Relaxed surfaces of Sr2V3O9 (Cc)

Miller indices refer to the conventional cell with roughly a = 7.6 Å, b = 16.3 Å, c = 7.0 Å, beta = 119.9°. A slab's termination, or an adsorbate's site, needn't be the most stable one. Unless it was free, the lattice is the bulk crystal's, which may come from another functional.

A (11-1) slab (36 O, 8 Sr and 12 V atoms), relaxed in r2SCAN+U with the first 27 atoms held:
56
Lattice="7.2904 0 0 -2.1188 8.7079 0 0 0 27.1017" pbc="T T F"
O 0.6 8.588 10.016
O 4.585 1.853 10.232
V -0.571 7.404 10.313
Sr 3.071 7.923 10.533
O 3.693 5.196 10.79
O 0.047 5.997 11.098
O -1.736 8.109 11.319
Sr 1.529 1.858 11.533
O -0.782 3.459 11.516
V 5.183 2.32 11.715
O 5.787 0.965 12.478
O 1.567 4.366 12.451
O 3.86 3.005 12.645
V 3.131 4.838 12.682
V -0.514 4.994 12.742
O 2.863 6.799 12.801
O 3.059 0.144 12.925
O 5.212 5.499 12.887
V 1.538 7.511 13.712
O 0.215 6.379 13.944
Sr 5.174 7.976 13.887
O 1.193 1.753 14.087
O -0.615 3.856 14.354
O 3.03 4.602 14.641
Sr 3.664 1.9 14.917
V 0.021 2.432 15.101
O 2.142 8.005 15.187
O 4.464 6.931 6.28
O 1.632 8.186 6.378
O -0.129 5.802 6.8
V -1.147 7.063 6.995
V 2.871 7.335 7.041
O 6.571 2.432 7.138
O 1.148 0.292 7.232
V 7.022 1.083 7.956
Sr 3.394 1.509 8.025
O 5.572 0.036 8.2
O 4.368 4.04 8.294
O 2.47 6.182 8.519
Sr -0.481 4.226 8.908
O -1.407 6.801 8.894
V 3.152 4.705 9.222
O 1.984 3.481 9.33
O 0.122 1.605 9.483
O 6.112 1.275 15.398
O -0.616 8.442 15.917
O 4.755 6.459 16.014
V 3.619 5.149 16.193
Sr -0.076 5.94 16.336
O 0.984 2.5 16.599
O 4.4 3.819 16.803
O 2.333 5.833 17.142
V 1.521 0.784 17.249
Sr 3.306 8.234 17.348
O 3.146 0.766 17.703
O 0.396 0.178 18.322

A (11-1) slab (36 O, 8 Sr and 12 V atoms), relaxed in r2SCAN+U with the first 18 atoms held:
56
Lattice="7.2904 0 0 -2.1188 8.7079 0 0 0 27.1017" pbc="T T F"
O 4.464 6.931 6.28
O 1.632 8.186 6.378
O -0.129 5.802 6.8
V -1.147 7.063 6.995
V 2.871 7.335 7.041
O 6.571 2.432 7.138
O 1.148 0.292 7.232
V 7.022 1.083 7.956
Sr 3.394 1.509 8.024
O 5.572 0.036 8.2
O 4.368 4.04 8.294
O 2.47 6.182 8.519
Sr -0.481 4.226 8.908
O -1.407 6.801 8.894
V 3.152 4.705 9.222
O 1.984 3.481 9.33
O 0.122 1.605 9.483
O 0.6 8.588 10.016
O 4.562 1.866 10.285
V -0.59 7.414 10.335
Sr 3.095 7.965 10.573
O 3.699 5.178 10.796
O 0.084 6.022 11.097
Sr 1.669 1.914 11.444
O -1.704 8.111 11.38
O -0.737 3.496 11.544
V 5.235 2.355 11.743
O 5.819 0.997 12.51
O 1.619 4.399 12.462
O 3.945 3.046 12.725
V 3.204 4.88 12.715
O 3.138 0.206 12.775
V -0.38 5.033 12.774
O 2.923 6.853 12.817
O 5.31 5.468 12.978
V 1.601 7.657 13.674
O 1.046 1.685 13.841
O 0.288 6.51 13.934
Sr 5.118 8.003 13.913
O -0.278 4.005 14.575
O 3.105 4.682 14.648
Sr 3.789 2.146 15.082
V 0.242 2.436 15.09
O 2.246 8.259 15.102
O 6.24 1.455 15.563
O -0.53 8.415 15.904
O 4.769 6.546 16.053
V 3.631 5.252 16.218
Sr -0.053 5.951 16.296
O 1.423 2.439 16.435
O 4.395 3.924 16.864
O 2.326 5.935 17.119
V 1.668 0.75 17.234
Sr 3.376 8.33 17.347
O 3.265 0.675 17.769
O 0.46 0.297 18.292

A (11-1) slab with OH added as an adsorbate (1 H, 37 O, 8 Sr and 12 V atoms, net moment 1 μB), relaxed in r2SCAN+U with the first 15 atoms held:
58
Lattice="7.2904 0 0 -2.1188 8.7079 0 0 0 27.1017" pbc="T T F"
O 0.396 0.178 6.28
O 3.146 0.766 6.899
Sr 3.306 8.234 7.254
V 1.521 0.784 7.353
O 2.333 5.833 7.46
O 4.4 3.819 7.799
O 0.984 2.5 8.003
Sr -0.076 5.94 8.265
V 3.619 5.149 8.409
O 4.755 6.459 8.588
O -0.616 8.442 8.685
O 6.112 1.275 9.203
O 2.142 8.005 9.414
V 0.021 2.432 9.501
Sr 3.664 1.9 9.685
O -0.523 3.98 10.048
O 3.014 4.616 9.969
Sr 5.066 7.985 10.649
O 1.014 1.774 10.674
O 0.167 6.443 10.677
V 1.515 7.545 10.909
O 3.06 0.194 11.677
O 5.174 5.455 11.672
V -0.527 4.98 11.828
O 2.808 6.8 11.837
O 3.835 2.983 11.906
V 3.085 4.82 11.885
O 5.723 0.936 12.117
O 1.5 4.347 12.14
V 5.123 2.287 12.884
Sr 1.584 1.872 13.141
O 6.425 3.448 13.059
O -1.632 8.15 13.099
O -0.021 5.941 13.528
O 3.605 5.083 13.81
Sr 3.174 7.934 14.122
V -0.664 7.37 14.227
O 4.416 1.8 14.328
O 0.547 8.42 14.752
O -0.032 1.511 15.013
O 1.85 3.462 15.292
V 3.05 4.646 15.373
O 5.563 6.826 15.541
Sr -0.625 4.164 15.584
O 2.434 6.212 16.042
O 4.258 3.989 16.301
O 5.511 0.038 16.463
V 6.892 1.067 16.592
Sr 3.386 1.369 16.648
O 1.028 0.209 17.332
O 6.481 2.456 17.382
V -1.413 7.07 17.42
O -0.387 5.799 17.623
V 2.625 6.805 17.765
O 1.591 7.988 18.179
O 4.268 6.924 18.327
H 1.08 5.349 18.583
O 2.061 5.364 18.606

A (11-1) slab with OH added as an adsorbate (1 H, 37 O, 8 Sr and 12 V atoms, net moment 1 μB), relaxed in r2SCAN+U with the first 15 atoms held:
58
Lattice="7.2904 0 0 -2.1188 8.7079 0 0 0 27.1017" pbc="T T F"
O 0.396 0.178 6.28
O 3.146 0.766 6.899
Sr 3.306 8.234 7.254
V 1.521 0.784 7.353
O 2.333 5.833 7.46
O 4.4 3.819 7.799
O 0.984 2.5 8.003
Sr -0.076 5.94 8.265
V 3.619 5.149 8.409
O 4.755 6.459 8.588
O -0.616 8.442 8.685
O 6.112 1.275 9.203
O 2.142 8.005 9.414
V 0.021 2.432 9.501
Sr 3.664 1.9 9.685
O -0.524 3.98 10.048
O 3.015 4.616 9.968
Sr 5.062 7.983 10.645
O 1.014 1.774 10.675
O 0.161 6.447 10.677
V 1.512 7.547 10.907
O 3.063 0.197 11.676
O 5.17 5.453 11.676
V -0.528 4.983 11.829
O 2.806 6.802 11.834
O 3.831 2.986 11.908
V 3.083 4.821 11.884
O 5.72 0.944 12.118
O 1.495 4.35 12.133
V 5.119 2.293 12.886
Sr 1.57 1.88 13.14
O 6.425 3.451 13.061
O -1.633 8.149 13.088
O -0.02 5.941 13.53
O 3.589 5.082 13.813
Sr 3.17 7.941 14.112
V -0.662 7.38 14.221
O 4.417 1.815 14.336
O 0.547 8.439 14.735
O -0.053 1.499 15.002
O 1.832 3.472 15.309
V 3.029 4.662 15.381
O 5.571 6.844 15.544
Sr -0.647 4.168 15.58
O 2.432 6.246 16.024
O 4.242 4.012 16.307
O 5.508 0.012 16.457
V 6.883 1.059 16.583
Sr 3.387 1.4 16.645
O 1.035 0.239 17.318
O 6.445 2.444 17.364
V -1.389 7.085 17.423
O -0.363 5.816 17.611
V 2.659 6.886 17.735
O 1.59 8.033 18.174
O 4.296 6.995 18.333
H 1.153 5.382 18.588
O 2.132 5.421 18.572

A (11-1) slab with OH added as an adsorbate (1 H, 37 O, 8 Sr and 12 V atoms, net moment 1 μB), relaxed in r2SCAN+U with the first 15 atoms held:
58
Lattice="7.2904 0 0 -2.1188 8.7079 0 0 0 27.1017" pbc="T T F"
O 0.396 0.178 6.28
O 3.146 0.766 6.899
Sr 3.306 8.234 7.254
V 1.521 0.784 7.353
O 2.333 5.833 7.46
O 4.4 3.819 7.799
O 0.984 2.5 8.003
Sr -0.076 5.94 8.265
V 3.619 5.149 8.409
O 4.755 6.459 8.588
O -0.616 8.442 8.685
O 6.112 1.275 9.203
O 2.142 8.005 9.414
V 0.021 2.432 9.501
Sr 3.664 1.9 9.685
O -0.521 3.982 10.047
O 3.014 4.625 9.971
Sr 5.061 7.983 10.642
O 1.015 1.776 10.672
O 0.168 6.445 10.682
V 1.517 7.549 10.912
O 3.062 0.203 11.669
O 5.171 5.455 11.672
V -0.529 4.977 11.825
O 2.807 6.808 11.85
O 3.835 2.987 11.905
V 3.088 4.828 11.888
O 5.719 0.926 12.114
O 1.502 4.355 12.143
V 5.119 2.278 12.877
O 6.427 3.437 13.044
Sr 1.585 1.879 13.129
O -1.608 8.162 13.07
O -0.042 5.925 13.541
O 3.603 5.095 13.817
V -0.674 7.373 14.217
Sr 3.207 7.94 14.159
O 4.409 1.796 14.32
O 0.552 8.4 14.76
O -0.012 1.503 15.004
O 1.874 3.439 15.281
V 3.067 4.625 15.377
Sr -0.604 4.156 15.549
O 5.493 6.869 15.502
O 2.43 6.171 16.088
O 4.282 3.967 16.295
O 5.5 0.138 16.488
V 6.915 1.098 16.6
Sr 3.344 1.33 16.638
O 1.016 0.175 17.341
O 6.614 2.514 17.388
V -1.468 7.052 17.386
O -0.405 5.809 17.543
V 2.559 6.676 17.833
O 1.583 7.917 18.194
O 4.218 6.848 18.307
H 1.022 5.212 18.695
O 1.997 5.242 18.692

A (11-1) slab with O added as an adsorbate (37 O, 8 Sr and 12 V atoms), relaxed in r2SCAN+U with the first 15 atoms held:
57
Lattice="7.2904 0 0 -2.1188 8.7079 0 0 0 27.1017" pbc="T T F"
O 0.396 0.178 6.28
O 3.146 0.766 6.899
Sr 3.306 8.234 7.254
V 1.521 0.784 7.353
O 2.333 5.833 7.46
O 4.4 3.819 7.799
O 0.984 2.5 8.003
Sr -0.076 5.94 8.265
V 3.619 5.149 8.409
O 4.755 6.459 8.588
O -0.616 8.442 8.685
O 6.112 1.275 9.203
O 2.142 8.005 9.414
V 0.021 2.432 9.501
Sr 3.664 1.9 9.685
O 3.019 4.607 9.965
O -0.517 3.975 10.06
O 1.018 1.765 10.671
O 0.161 6.448 10.673
Sr 5.083 7.973 10.679
V 1.512 7.543 10.9
O 3.068 0.188 11.69
O 5.191 5.454 11.671
V -0.51 4.987 11.846
O 2.817 6.8 11.807
O 3.842 2.987 11.913
V 3.095 4.816 11.881
O 5.764 0.965 12.117
O 1.503 4.354 12.133
V 5.143 2.31 12.885
Sr 1.5 1.869 13.141
O -0.841 3.461 13.096
O -1.743 8.081 13.255
O 0 5.97 13.531
O 3.626 5.116 13.779
Sr 3.058 7.933 14.049
O 4.472 1.8 14.331
V -0.627 7.373 14.303
O 0.565 8.518 14.668
O -0.012 1.507 15.136
O 1.841 3.42 15.228
V 3.028 4.633 15.324
Sr -0.631 4.192 15.704
O -1.357 6.818 15.804
O 2.365 6.127 15.995
O 4.228 3.956 16.249
Sr 3.28 1.469 16.546
O 3.3 8.687 16.455
V 6.862 1.048 16.686
O 6.321 2.407 17.431
O 0.997 0.404 17.491
V 2.742 7.189 17.522
V -0.805 7.133 17.663
O 1.147 7.778 17.873
O -0.456 5.581 17.973
O 3.771 5.946 18.398
O 4.501 7.199 18.419

A (11-1) slab with O added as an adsorbate (37 O, 8 Sr and 12 V atoms), relaxed in r2SCAN+U with the first 15 atoms held:
57
Lattice="7.2904 0 0 -2.1188 8.7079 0 0 0 27.1017" pbc="T T F"
O 0.396 0.178 6.28
O 3.146 0.766 6.899
Sr 3.306 8.234 7.254
V 1.521 0.784 7.353
O 2.333 5.833 7.46
O 4.4 3.819 7.799
O 0.984 2.5 8.003
Sr -0.076 5.94 8.265
V 3.619 5.149 8.409
O 4.755 6.459 8.588
O -0.616 8.442 8.685
O 6.112 1.275 9.203
O 2.142 8.005 9.414
V 0.021 2.432 9.501
Sr 3.664 1.9 9.685
O -0.522 3.981 10.047
O 3.015 4.621 9.97
Sr 5.059 7.983 10.639
O 1.015 1.775 10.673
O 0.165 6.446 10.68
V 1.516 7.548 10.91
O 3.064 0.201 11.672
O 5.171 5.452 11.674
V -0.529 4.98 11.828
O 2.806 6.804 11.844
O 3.833 2.984 11.907
V 3.086 4.822 11.887
O 5.719 0.933 12.119
O 1.499 4.351 12.138
V 5.118 2.284 12.884
Sr 1.567 1.877 13.134
O 6.428 3.44 13.053
O -1.612 8.163 13.061
O -0.033 5.931 13.536
O 3.598 5.082 13.814
Sr 3.197 7.934 14.138
V -0.668 7.382 14.208
O 4.414 1.804 14.332
O 0.546 8.424 14.749
O -0.073 1.47 15.006
O 1.849 3.443 15.294
V 3.041 4.641 15.377
O 5.516 6.888 15.503
Sr -0.624 4.155 15.571
O 2.432 6.196 16.058
O 4.25 3.988 16.309
O 5.477 0.023 16.514
V 6.876 1.054 16.598
Sr 3.343 1.398 16.624
O 1.033 0.235 17.321
O 6.484 2.453 17.369
V -1.35 7.072 17.375
O -0.273 5.85 17.46
V 2.66 6.872 17.753
O 1.603 8.045 18.224
O 4.331 6.881 18.286
O 2.17 5.541 18.737

A (11-1) slab with O added as an adsorbate (37 O, 8 Sr and 12 V atoms, net moment 2 μB), relaxed in r2SCAN+U with the first 15 atoms held:
57
Lattice="7.2904 0 0 -2.1188 8.7079 0 0 0 27.1017" pbc="T T F"
O 0.396 0.178 6.28
O 3.146 0.766 6.899
Sr 3.306 8.234 7.254
V 1.521 0.784 7.353
O 2.333 5.833 7.46
O 4.4 3.819 7.799
O 0.984 2.5 8.003
Sr -0.076 5.94 8.265
V 3.619 5.149 8.409
O 4.755 6.459 8.588
O -0.616 8.442 8.685
O 6.112 1.275 9.203
O 2.142 8.005 9.414
V 0.021 2.432 9.501
Sr 3.664 1.9 9.685
O -0.52 3.982 10.045
O 3.015 4.627 9.973
Sr 5.055 7.981 10.633
O 1.017 1.777 10.672
O 0.166 6.447 10.69
V 1.517 7.552 10.914
O 3.063 0.209 11.664
O 5.166 5.445 11.672
V -0.532 4.976 11.83
O 3.826 2.983 11.914
V 3.087 4.831 11.892
O 2.804 6.812 11.858
O 5.715 0.917 12.099
O 1.499 4.362 12.149
V 5.119 2.264 12.868
O 6.441 3.411 13.032
O -1.593 8.193 13.036
Sr 1.568 1.881 13.12
O -0.078 5.915 13.556
O 3.605 5.109 13.818
V -0.685 7.395 14.199
Sr 3.207 7.92 14.184
O 4.435 1.768 14.318
O 0.547 8.408 14.755
O -0.06 1.466 15.051
O 1.912 3.415 15.297
V 3.108 4.618 15.388
Sr -0.55 4.106 15.529
O 5.434 7.002 15.466
O 2.547 6.123 16.168
O 4.339 3.926 16.263
O 5.457 0.086 16.588
Sr 3.31 1.437 16.594
V 6.915 1.072 16.658
O -0.157 5.91 17.231
O 1.076 0.245 17.341
V -1.297 7.073 17.313
O 6.627 2.491 17.419
V 2.767 6.787 17.877
O 1.889 8.288 18.236
O 4.477 6.759 18.283
O 2.098 5.781 18.901

A (11-1) slab with O added as an adsorbate (37 O, 8 Sr and 12 V atoms, net moment 2 μB), relaxed in r2SCAN+U with the first 15 atoms held:
57
Lattice="7.2904 0 0 -2.1188 8.7079 0 0 0 27.1017" pbc="T T F"
O 0.396 0.178 6.28
O 3.146 0.766 6.899
Sr 3.306 8.234 7.254
V 1.521 0.784 7.353
O 2.333 5.833 7.46
O 4.4 3.819 7.799
O 0.984 2.5 8.003
Sr -0.076 5.94 8.265
V 3.619 5.149 8.409
O 4.755 6.459 8.588
O -0.616 8.442 8.685
O 6.112 1.275 9.203
O 2.142 8.005 9.414
V 0.021 2.432 9.501
Sr 3.664 1.9 9.685
O 3.017 4.616 9.97
O -0.531 3.977 10.051
Sr 5.042 7.988 10.629
O 1.018 1.778 10.671
O 0.162 6.438 10.68
V 1.509 7.542 10.904
O 3.068 0.19 11.685
O 5.169 5.456 11.674
V -0.539 4.965 11.826
O 2.802 6.802 11.829
O 3.834 2.986 11.923
V 3.079 4.822 11.893
O 5.723 0.934 12.113
O 1.488 4.351 12.142
V 5.125 2.275 12.898
O -1.599 8.19 13.034
Sr 1.629 1.89 13.141
O 6.422 3.45 13.079
O -0.053 5.944 13.542
O 3.563 5.133 13.799
Sr 3.087 7.884 14.141
V -0.705 7.387 14.184
O 4.401 1.752 14.317
O 0.505 8.393 14.771
O 0.029 1.552 15.025
O 1.982 3.356 15.329
V 3.113 4.617 15.386
O 5.378 6.906 15.453
Sr -0.453 4.161 15.612
O 2.357 6.067 16.109
O 4.405 4.048 16.254
O 5.511 0.137 16.416
V 6.895 1.102 16.586
Sr 3.384 1.304 16.736
V -1.604 7.085 17.237
O 0.981 0.101 17.342
O 6.557 2.485 17.404
O -0.418 6.017 17.462
V 2.442 6.624 17.906
O 4.307 6.731 18.167
O 1.585 8 18.224
O 1.979 5.424 18.839

A (11-1) slab (36 O, 8 Sr and 12 V atoms), relaxed in r2SCAN+U with the first 15 atoms held:
56
Lattice="7.2904 0 0 -2.1188 8.7079 0 0 0 27.1017" pbc="T T F"
O 0.396 0.178 6.28
O 3.146 0.766 6.899
Sr 3.306 8.234 7.254
V 1.521 0.784 7.353
O 2.333 5.833 7.46
O 4.4 3.819 7.799
O 0.984 2.5 8.003
Sr -0.076 5.94 8.265
V 3.619 5.149 8.409
O 4.755 6.459 8.588
O -0.616 8.442 8.685
O 6.112 1.275 9.203
O 2.142 8.005 9.414
V 0.021 2.432 9.501
Sr 3.664 1.9 9.685
O 3.022 4.611 9.968
O -0.529 3.976 10.051
Sr 5.054 7.983 10.644
O 1.016 1.775 10.674
O 0.159 6.439 10.672
V 1.506 7.542 10.901
O 3.06 0.183 11.693
O 5.179 5.447 11.676
V -0.524 4.969 11.827
O 2.805 6.801 11.814
O 3.831 2.985 11.929
V 3.084 4.822 11.894
O 5.729 0.946 12.103
O 1.49 4.349 12.129
V 5.131 2.283 12.892
Sr 1.582 1.887 13.149
O 6.435 3.449 13.093
O -1.666 8.146 13.105
O -0.017 5.963 13.523
O 3.575 5.151 13.786
Sr 3.057 7.873 14.106
V -0.688 7.374 14.217
O 4.437 1.759 14.324
O 0.5 8.433 14.752
O -0.014 1.477 15.064
O 1.886 3.412 15.287
V 3.049 4.667 15.368
Sr -0.537 4.183 15.627
O 5.544 6.782 15.562
O 2.33 6.09 16.058
O 4.305 4.039 16.277
O 5.462 0.001 16.447
V 6.837 1.048 16.616
Sr 3.378 1.53 16.671
O 0.914 0.129 17.4
O 6.438 2.44 17.397
V -1.484 7.055 17.353
O -0.243 6.053 17.691
V 2.512 7.242 17.701
O 4.401 6.672 18.189
O 1.541 8.529 18.285

A (11-1) slab with O2H added as an adsorbate (1 H, 38 O, 8 Sr and 12 V atoms, net moment 1 μB), relaxed in r2SCAN+U with the first 15 atoms held:
59
Lattice="7.2904 0 0 -2.1188 8.7079 0 0 0 27.1017" pbc="T T F"
O 0.396 0.178 6.28
O 3.146 0.766 6.899
Sr 3.306 8.234 7.254
V 1.521 0.784 7.353
O 2.333 5.833 7.46
O 4.4 3.819 7.799
O 0.984 2.5 8.003
Sr -0.076 5.94 8.265
V 3.619 5.149 8.409
O 4.755 6.459 8.588
O -0.616 8.442 8.685
O 6.112 1.275 9.203
O 2.142 8.005 9.414
V 0.021 2.432 9.501
Sr 3.664 1.9 9.685
O -0.525 3.98 10.017
O 3.048 4.639 10.014
O 1.022 1.77 10.664
O 0.158 6.472 10.666
Sr 5.083 7.973 10.665
V 1.502 7.563 10.91
O 3.055 0.215 11.671
O 5.214 5.427 11.678
O 2.802 6.816 11.838
V 3.162 4.87 11.855
V -0.432 4.96 11.857
O 3.773 2.985 11.96
O 5.704 0.957 12.102
O 1.425 4.368 12.08
V 5.1 2.291 12.894
Sr 1.533 1.947 13.103
O 6.411 3.428 13.094
O -1.609 8.199 13.073
O -0.037 5.949 13.586
O 3.539 5.131 13.739
Sr 3.185 7.952 14.12
V -0.675 7.411 14.228
O 4.436 1.77 14.349
O 0.546 8.434 14.794
O -0.065 1.505 15.05
O 1.899 3.441 15.313
V 3.06 4.673 15.345
O 5.481 6.953 15.51
Sr -0.555 4.162 15.58
O 2.435 6.184 16.067
O 4.326 4.043 16.196
O 3.367 8.672 16.528
V 6.862 1.061 16.624
Sr 3.35 1.442 16.639
O 1.03 0.292 17.35
O 6.401 2.441 17.39
O -0.304 5.87 17.441
V -1.354 7.113 17.378
V 2.68 7.012 17.709
O 1.573 8.078 18.23
O 4.354 6.9 18.322
O 2.198 5.602 18.741
O 3.123 4.54 18.796
H 3.981 5.019 18.772

A (11-1) slab with O2H added as an adsorbate (1 H, 38 O, 8 Sr and 12 V atoms, net moment 1 μB), relaxed in r2SCAN+U with the first 15 atoms held:
59
Lattice="7.2904 0 0 -2.1188 8.7079 0 0 0 27.1017" pbc="T T F"
O 0.396 0.178 6.28
O 3.146 0.766 6.899
Sr 3.306 8.234 7.254
V 1.521 0.784 7.353
O 2.333 5.833 7.46
O 4.4 3.819 7.799
O 0.984 2.5 8.003
Sr -0.076 5.94 8.265
V 3.619 5.149 8.409
O 4.755 6.459 8.588
O -0.616 8.442 8.685
O 6.112 1.275 9.203
O 2.142 8.005 9.414
V 0.021 2.432 9.501
Sr 3.664 1.9 9.685
O 2.989 4.598 9.948
O -0.516 3.97 10.068
O 1.02 1.761 10.672
O 0.159 6.453 10.662
Sr 5.076 7.982 10.685
V 1.513 7.535 10.899
O 5.192 5.47 11.64
O 3.103 0.171 11.732
O 2.823 6.786 11.791
O 3.854 2.998 11.87
V 3.083 4.796 11.851
V -0.514 5.01 11.86
O 1.491 4.354 12.14
O 5.794 1.048 12.154
V 5.131 2.38 12.912
Sr 1.445 1.865 13.19
O 6.431 3.525 13.164
O -1.827 8.093 13.301
O 0.008 6.058 13.494
O 3.692 5.005 13.713
Sr 2.93 8.029 13.987
O 4.399 1.832 14.322
V -0.713 7.367 14.337
O 0.423 8.554 14.743
O -0.068 1.6 15.241
O 1.893 3.439 15.238
V 3.084 4.65 15.265
O 2.411 6.252 15.745
O -1.468 6.673 15.788
Sr -0.542 4.184 15.915
O 4.28 4.074 16.257
O 3.242 8.611 16.39
Sr 3.319 1.493 16.603
V 6.68 1.011 16.711
O 6.054 2.322 17.505
V 2.46 6.892 17.492
O 0.767 0.242 17.557
V -1.529 7.077 17.667
O 1.858 5.159 17.767
O 1.23 7.926 17.837
O -0.701 5.807 18.295
O 4.003 6.965 18.294
O 1.737 5.619 19.12
H 0.748 5.785 19.111

A (11-1) slab with O2H added as an adsorbate (1 H, 38 O, 8 Sr and 12 V atoms, net moment 1 μB), relaxed in r2SCAN+U with the first 15 atoms held:
59
Lattice="7.2904 0 0 -2.1188 8.7079 0 0 0 27.1017" pbc="T T F"
O 0.396 0.178 6.28
O 3.146 0.766 6.899
Sr 3.306 8.234 7.254
V 1.521 0.784 7.353
O 2.333 5.833 7.46
O 4.4 3.819 7.799
O 0.984 2.5 8.003
Sr -0.076 5.94 8.265
V 3.619 5.149 8.409
O 4.755 6.459 8.588
O -0.616 8.442 8.685
O 6.112 1.275 9.203
O 2.142 8.005 9.414
V 0.021 2.432 9.501
Sr 3.664 1.9 9.685
O 2.988 4.588 9.945
O -0.51 3.97 10.069
O 1.022 1.756 10.671
O 0.15 6.462 10.67
Sr 5.07 7.975 10.683
V 1.513 7.534 10.896
O 5.193 5.464 11.609
O 3.116 0.164 11.752
O 2.829 6.789 11.773
O 3.827 2.985 11.881
V 3.081 4.793 11.853
V -0.517 5.018 11.866
O 5.805 1.075 12.133
O 1.477 4.4 12.15
V 5.141 2.403 12.899
Sr 1.397 1.839 13.195
O -0.821 3.512 13.164
O -1.912 8.09 13.426
O -0.116 6.071 13.538
O 3.762 4.99 13.671
Sr 2.832 8.065 13.927
O 4.503 1.849 14.347
V -0.767 7.377 14.43
O 0.383 8.578 14.709
O 1.933 3.394 15.086
V 3.027 4.695 15.188
O 0.132 1.558 15.533
O 2.217 6.26 15.476
Sr -0.503 4.128 15.879
O -1.416 6.685 15.983
O 4.214 4.21 16.244
O 3.215 8.59 16.334
Sr 3.331 1.662 16.6
V 6.562 0.984 16.851
V 2.145 6.966 17.242
O 1.35 5.2 17.432
O 5.777 2.3 17.487
O 1.013 8.06 17.705
V 5.408 7.005 17.754
O 0.349 0.074 17.969
O 3.799 6.572 18.112
O -0.963 6.146 18.735
O 1.281 4.637 18.762
H 0.481 5.089 19.097

A (11-1) slab with O2H added as an adsorbate (1 H, 38 O, 8 Sr and 12 V atoms, net moment 1 μB), relaxed in r2SCAN+U with the first 15 atoms held:
59
Lattice="7.2904 0 0 -2.1188 8.7079 0 0 0 27.1017" pbc="T T F"
O 0.396 0.178 6.28
O 3.146 0.766 6.899
Sr 3.306 8.234 7.254
V 1.521 0.784 7.353
O 2.333 5.833 7.46
O 4.4 3.819 7.799
O 0.984 2.5 8.003
Sr -0.076 5.94 8.265
V 3.619 5.149 8.409
O 4.755 6.459 8.588
O -0.616 8.442 8.685
O 6.112 1.275 9.203
O 2.142 8.005 9.414
V 0.021 2.432 9.501
Sr 3.664 1.9 9.685
O -0.523 3.979 10.048
O 3.018 4.613 9.969
Sr 5.061 7.982 10.639
O 1.016 1.775 10.672
O 0.163 6.445 10.684
V 1.513 7.547 10.908
O 3.068 0.2 11.673
O 5.169 5.446 11.68
V -0.53 4.975 11.834
O 2.807 6.802 11.833
O 3.831 2.981 11.926
V 3.082 4.822 11.886
O 5.723 0.927 12.111
O 1.496 4.346 12.137
V 5.124 2.271 12.888
Sr 1.587 1.867 13.133
O 6.43 3.431 13.058
O -1.598 8.17 13.059
O -0.037 5.921 13.546
O 3.567 5.127 13.807
Sr 3.196 7.909 14.127
V -0.666 7.381 14.212
O 4.431 1.768 14.334
O 0.553 8.411 14.765
O -0.067 1.476 15.019
O 1.916 3.408 15.313
V 3.08 4.643 15.38
O 5.5 6.919 15.496
Sr -0.546 4.136 15.568
O 2.436 6.16 16.106
O 4.345 4.003 16.237
O 3.386 8.658 16.525
V 6.884 1.036 16.603
Sr 3.378 1.425 16.65
O 1.052 0.26 17.32
O 6.445 2.418 17.377
O -0.285 5.848 17.43
V -1.34 7.085 17.369
V 2.689 6.979 17.734
O 1.601 8.072 18.243
O 4.372 6.871 18.319
O 3.098 4.511 18.818
H 3.966 4.968 18.796
O 2.197 5.599 18.797

A (11-1) slab (36 O, 8 Sr and 12 V atoms), relaxed in r2SCAN+U with the first 15 atoms held:
56
Lattice="7.2904 0 0 -2.1188 8.7079 0 0 0 27.1017" pbc="T T F"
O 0.396 0.178 6.28
O 3.146 0.766 6.899
Sr 3.306 8.234 7.254
V 1.521 0.784 7.353
O 2.333 5.833 7.46
O 4.4 3.819 7.799
O 0.984 2.5 8.003
Sr -0.076 5.94 8.265
V 3.619 5.149 8.409
O 4.755 6.459 8.588
O -0.616 8.442 8.685
O 6.112 1.275 9.203
O 2.142 8.005 9.414
V 0.021 2.432 9.501
Sr 3.664 1.9 9.685
O 3.022 4.609 9.968
O -0.532 3.974 10.053
O 1.017 1.775 10.674
O 0.157 6.437 10.665
Sr 5.056 7.987 10.652
V 1.501 7.538 10.895
O 3.057 0.174 11.699
O 5.176 5.457 11.674
V -0.53 4.97 11.826
O 2.805 6.797 11.801
O 3.832 2.986 11.93
V 3.084 4.82 11.895
O 5.722 0.951 12.105
O 1.49 4.35 12.134
V 5.131 2.29 12.9
O 6.425 3.463 13.092
O -1.694 8.153 13.135
Sr 1.61 1.893 13.15
O -0.017 5.976 13.513
O 3.569 5.158 13.79
Sr 3.012 7.867 14.065
V -0.695 7.374 14.226
O 4.419 1.762 14.324
O 0.496 8.436 14.748
O 0.007 1.566 15.045
O 1.918 3.408 15.313
V 3.069 4.669 15.385
O 5.581 6.769 15.594
Sr -0.51 4.211 15.651
O 2.336 6.089 16.071
O 4.334 4.038 16.282
O 5.512 0.029 16.373
V 6.894 1.081 16.581
Sr 3.38 1.52 16.699
O 0.983 0.173 17.334
O 6.476 2.438 17.404
V -1.414 7.073 17.38
V 2.64 7.349 17.603
O -0.248 5.993 17.701
O 4.471 6.738 18.228
O 1.474 8.38 18.29
